Relaxed structures from a DFT study of the reaction Mg(C5H5)2(g) → MgC5H5* + C5H5* (dissociative adsorption; MgC5H5 goes to the Ga atom and C5H5 to the N atom) at two top atoms that surface each other across a trough (bare Ga and bare N) on clean GaN(11-20)

They can include metastable forms and reference structures, such as a clean host or a free molecule. Learned potentials proposed many of the starting structures, and made any amorphous part.

A slab (C10Ga40H26MgN40), relaxed in r2SCAN+rVV10 with the first 32 atoms held:
117
Lattice="11.0051 0 0 0 10.3482 0 0 0 25" pbc="T T F"
H 3.844 2.071 6
H 9.347 2.071 6
H 1.658 4.658 6
H 7.161 4.658 6
H 3.844 7.245 6
H 9.347 7.245 6
H 1.658 9.832 6
H 7.161 9.832 6
H 1.394 2.281 6.458
H 6.897 2.281 6.458
H 4.109 4.868 6.458
H 9.611 4.868 6.458
H 1.394 7.455 6.458
H 6.897 7.455 6.458
H 4.109 10.042 6.458
H 9.611 10.042 6.458
Ga 0.917 0 7.284
Ga 6.42 0 7.284
N 0.917 1.949 7.284
N 6.42 1.949 7.284
Ga 4.585 2.587 7.284
Ga 10.088 2.587 7.284
N 4.585 4.536 7.284
N 10.088 4.536 7.284
Ga 0.917 5.174 7.284
Ga 6.42 5.174 7.284
N 0.917 7.123 7.284
N 6.42 7.123 7.284
Ga 4.585 7.761 7.284
Ga 10.088 7.761 7.284
N 4.585 9.71 7.284
N 10.088 9.71 7.284
Ga 3.653 0.026 8.867
Ga 9.142 0.025 8.869
N 3.689 1.972 8.889
N 9.187 1.972 8.895
Ga 1.857 2.614 8.867
Ga 7.355 2.61 8.887
N 1.818 4.558 8.887
N 7.314 4.556 8.897
Ga 3.649 5.203 8.865
Ga 9.143 5.199 8.868
N 3.685 7.145 8.884
N 9.186 7.145 8.888
Ga 1.856 7.789 8.866
Ga 7.357 7.796 8.871
N 1.819 9.734 8.884
N 7.312 9.743 8.906
Ga 0.901 0.024 10.447
Ga 4.61 2.624 10.443
N 4.579 4.569 10.443
Ga 0.9 5.202 10.448
N 0.925 7.152 10.448
Ga 4.608 7.789 10.444
N 4.583 9.735 10.435
Ga 6.416 0.022 10.513
N 0.931 1.977 10.455
N 6.444 1.98 10.503
Ga 10.096 2.614 10.463
N 10.067 4.564 10.456
Ga 6.417 5.207 10.478
N 6.447 7.159 10.458
Ga 10.092 7.789 10.455
N 10.065 9.74 10.454
N 3.685 1.956 12.038
N 1.846 4.548 12.042
N 3.666 7.14 12.039
N 1.856 9.727 12.032
Ga 3.684 0.011 12.072
Ga 9.15 0.01 12.103
N 9.172 1.962 12.094
Ga 1.869 2.607 12.079
Ga 7.354 2.605 12.139
N 7.336 4.546 12.09
Ga 3.664 5.2 12.078
Ga 9.153 5.189 12.099
N 9.163 7.137 12.074
Ga 1.861 7.785 12.075
Ga 7.34 7.803 12.113
N 7.323 9.761 12.134
Ga 0.789 0.141 13.41
Ga 4.733 2.72 13.41
Ga 10.311 2.728 13.43
Ga 0.772 5.316 13.42
Ga 4.745 7.937 13.405
Ga 10.301 7.888 13.415
Ga 6.262 5.285 13.521
N 0.971 1.952 13.646
N 4.557 4.526 13.617
N 10.112 4.538 13.632
N 0.964 7.124 13.641
N 6.387 7.12 13.615
N 4.571 9.746 13.607
N 10.139 9.697 13.601
Ga 6.342 0.064 13.74
N 6.439 2.008 13.794
H 8.02 5.754 14.999
H 6.974 8.628 15.192
C 7.019 9.647 15.589
H 9.214 10.047 15.551
Mg 7.002 2.636 15.705
C 7.614 5.082 15.743
H 5.45 5.641 15.949
C 8.252 10.267 15.987
C 6.31 5.097 16.31
H 4.947 9.929 16.405
C 5.992 10.199 16.44
H 9.508 4.151 16.455
C 8.445 4.281 16.584
C 7.985 0.838 16.982
C 6.565 0.808 17.26
H 8.73 1.407 17.516
C 6.327 4.288 17.461
C 7.654 3.838 17.66
H 6.055 1.365 18.034
H 5.484 4.096 18.109
H 7.991 3.242 18.494

A slab (C10Ga40H26MgN40), relaxed in r2SCAN+rVV10 with the first 32 atoms held:
117
Lattice="11.0051 0 0 0 10.3482 0 0 0 25" pbc="T T F"
H 3.844 2.071 6
H 9.347 2.071 6
H 1.658 4.658 6
H 7.161 4.658 6
H 3.844 7.245 6
H 9.347 7.245 6
H 1.658 9.832 6
H 7.161 9.832 6
H 1.394 2.281 6.458
H 6.897 2.281 6.458
H 4.109 4.868 6.458
H 9.611 4.868 6.458
H 1.394 7.455 6.458
H 6.897 7.455 6.458
H 4.109 10.042 6.458
H 9.611 10.042 6.458
Ga 0.917 0 7.284
Ga 6.42 0 7.284
N 0.917 1.949 7.284
N 6.42 1.949 7.284
Ga 4.585 2.587 7.284
Ga 10.088 2.587 7.284
N 4.585 4.536 7.284
N 10.088 4.536 7.284
Ga 0.917 5.174 7.284
Ga 6.42 5.174 7.284
N 0.917 7.123 7.284
N 6.42 7.123 7.284
Ga 4.585 7.761 7.284
Ga 10.088 7.761 7.284
N 4.585 9.71 7.284
N 10.088 9.71 7.284
Ga 3.646 0.027 8.87
Ga 9.147 0.026 8.867
N 3.688 1.975 8.893
N 9.188 1.972 8.887
Ga 1.857 2.617 8.868
Ga 7.358 2.622 8.865
N 1.821 4.561 8.894
N 7.309 4.565 8.905
Ga 3.654 5.198 8.891
Ga 9.144 5.2 8.869
N 3.686 7.144 8.891
N 9.187 7.145 8.886
Ga 1.856 7.786 8.868
Ga 7.356 7.785 8.864
N 1.817 9.733 8.889
N 7.318 9.731 8.885
Ga 6.403 0.03 10.446
N 6.435 1.98 10.443
Ga 10.104 2.616 10.449
N 6.428 7.151 10.435
Ga 0.902 0.03 10.453
N 0.938 1.982 10.455
Ga 4.602 2.619 10.457
N 4.567 4.567 10.508
N 10.077 4.565 10.451
Ga 0.915 5.202 10.468
Ga 6.408 5.205 10.504
N 0.933 7.152 10.452
Ga 4.595 7.785 10.459
Ga 10.099 7.786 10.451
N 4.562 9.741 10.461
N 10.072 9.738 10.45
N 7.337 9.719 12.04
Ga 3.645 0.03 12.101
Ga 9.146 0.018 12.085
N 3.671 1.985 12.075
N 9.17 1.962 12.052
Ga 1.849 2.615 12.097
Ga 7.358 2.617 12.076
N 1.854 4.561 12.087
N 7.314 4.557 12.105
Ga 9.14 5.185 12.082
N 3.657 7.135 12.072
N 9.161 7.133 12.052
Ga 1.843 7.783 12.092
Ga 7.336 7.77 12.072
N 1.83 9.73 12.061
Ga 3.683 5.199 12.166
Ga 0.723 0.133 13.43
Ga 6.234 0.112 13.407
Ga 4.78 2.722 13.441
Ga 10.261 2.727 13.421
Ga 4.772 7.917 13.413
Ga 10.246 7.907 13.422
Ga 0.741 5.326 13.45
N 0.92 1.941 13.632
N 6.428 1.919 13.591
N 10.079 4.538 13.617
N 0.913 7.145 13.637
N 6.417 7.149 13.595
N 10.056 9.717 13.643
Ga 6.431 5.275 13.718
N 4.552 9.725 13.654
N 4.596 4.553 13.792
H 1.328 3.8 15.019
H 8.415 5.05 15.109
C 7.424 4.906 15.548
H 7.344 2.674 15.696
Mg 4.113 4.688 15.84
C 1.833 4.199 15.892
H 1.593 6.426 15.89
C 7.015 3.629 16.071
H 6.889 6.97 16.247
C 1.966 5.53 16.366
C 6.766 5.904 16.361
H 2.464 2.248 16.754
C 2.442 3.325 16.829
C 6.092 3.833 17.077
C 5.944 5.262 17.267
C 2.641 5.466 17.61
H 5.624 3.063 17.675
C 2.923 4.116 17.898
H 5.363 5.739 18.042
H 2.883 6.315 18.233
H 3.432 3.749 18.777

A slab (C10Ga40H26MgN40), relaxed in r2SCAN+rVV10 with the first 32 atoms held:
117
Lattice="11.0051 0 0 0 10.3482 0 0 0 25" pbc="T T F"
H 3.844 2.071 6
H 9.347 2.071 6
H 1.658 4.658 6
H 7.161 4.658 6
H 3.844 7.245 6
H 9.347 7.245 6
H 1.658 9.832 6
H 7.161 9.832 6
H 1.394 2.281 6.458
H 6.897 2.281 6.458
H 4.109 4.868 6.458
H 9.611 4.868 6.458
H 1.394 7.455 6.458
H 6.897 7.455 6.458
H 4.109 10.042 6.458
H 9.611 10.042 6.458
Ga 0.917 0 7.284
Ga 6.42 0 7.284
N 0.917 1.949 7.284
N 6.42 1.949 7.284
Ga 4.585 2.587 7.284
Ga 10.088 2.587 7.284
N 4.585 4.536 7.284
N 10.088 4.536 7.284
Ga 0.917 5.174 7.284
Ga 6.42 5.174 7.284
N 0.917 7.123 7.284
N 6.42 7.123 7.284
Ga 4.585 7.761 7.284
Ga 10.088 7.761 7.284
N 4.585 9.71 7.284
N 10.088 9.71 7.284
Ga 3.646 0.026 8.869
Ga 9.146 0.025 8.868
N 3.687 1.974 8.89
N 9.188 1.971 8.888
Ga 1.857 2.616 8.868
Ga 7.358 2.62 8.869
N 1.822 4.561 8.891
N 7.31 4.564 8.902
Ga 3.654 5.2 8.881
Ga 9.144 5.2 8.868
N 3.685 7.145 8.89
N 9.186 7.145 8.887
Ga 1.854 7.786 8.869
Ga 7.355 7.785 8.87
N 1.816 9.733 8.889
N 7.317 9.732 8.889
Ga 4.606 2.618 10.449
N 10.076 4.564 10.447
Ga 0.9 0.03 10.453
Ga 6.407 0.026 10.456
N 0.937 1.982 10.456
N 6.439 1.977 10.455
Ga 10.102 2.616 10.451
N 4.575 4.567 10.483
Ga 0.911 5.202 10.461
Ga 6.415 5.207 10.502
N 0.928 7.153 10.453
N 6.433 7.155 10.45
Ga 4.598 7.789 10.456
Ga 10.093 7.786 10.456
N 4.565 9.742 10.457
N 10.068 9.738 10.454
Ga 3.648 0.026 12.095
Ga 9.146 0.013 12.094
N 3.674 1.98 12.063
N 9.171 1.957 12.059
Ga 1.854 2.616 12.095
Ga 7.36 2.618 12.09
N 1.859 4.56 12.069
N 7.326 4.556 12.093
Ga 3.684 5.208 12.12
Ga 9.15 5.184 12.085
N 3.655 7.143 12.062
N 9.159 7.134 12.063
Ga 1.842 7.785 12.089
Ga 7.33 7.764 12.106
N 1.832 9.731 12.059
N 7.331 9.72 12.063
Ga 0.732 0.136 13.432
Ga 6.234 0.132 13.432
Ga 4.775 2.727 13.423
Ga 10.279 2.722 13.416
Ga 0.762 5.323 13.442
Ga 4.769 7.915 13.414
Ga 10.252 7.905 13.429
N 0.939 1.943 13.642
N 6.432 1.946 13.638
N 10.104 4.531 13.605
N 0.922 7.143 13.642
N 6.398 7.125 13.628
N 4.556 9.726 13.649
N 10.067 9.716 13.646
N 4.592 4.565 13.718
Ga 6.464 5.254 13.724
H 7.891 3.665 15.073
H 1.135 3.903 15.28
H 9.038 6.057 15.413
C 7.408 4.546 15.483
Mg 4.094 4.837 15.688
C 8.132 5.719 15.896
C 1.819 4.282 16.03
H 1.545 6.499 16.066
C 6.312 4.414 16.435
C 2.011 5.614 16.475
H 5.784 3.479 16.613
H 2.635 2.343 16.761
C 2.604 3.421 16.839
C 7.461 6.328 16.933
C 6.353 5.515 17.288
H 7.718 7.27 17.395
C 2.91 5.57 17.573
C 3.26 4.219 17.805
H 5.677 5.707 18.109
H 3.243 6.424 18.145
H 3.922 3.859 18.579
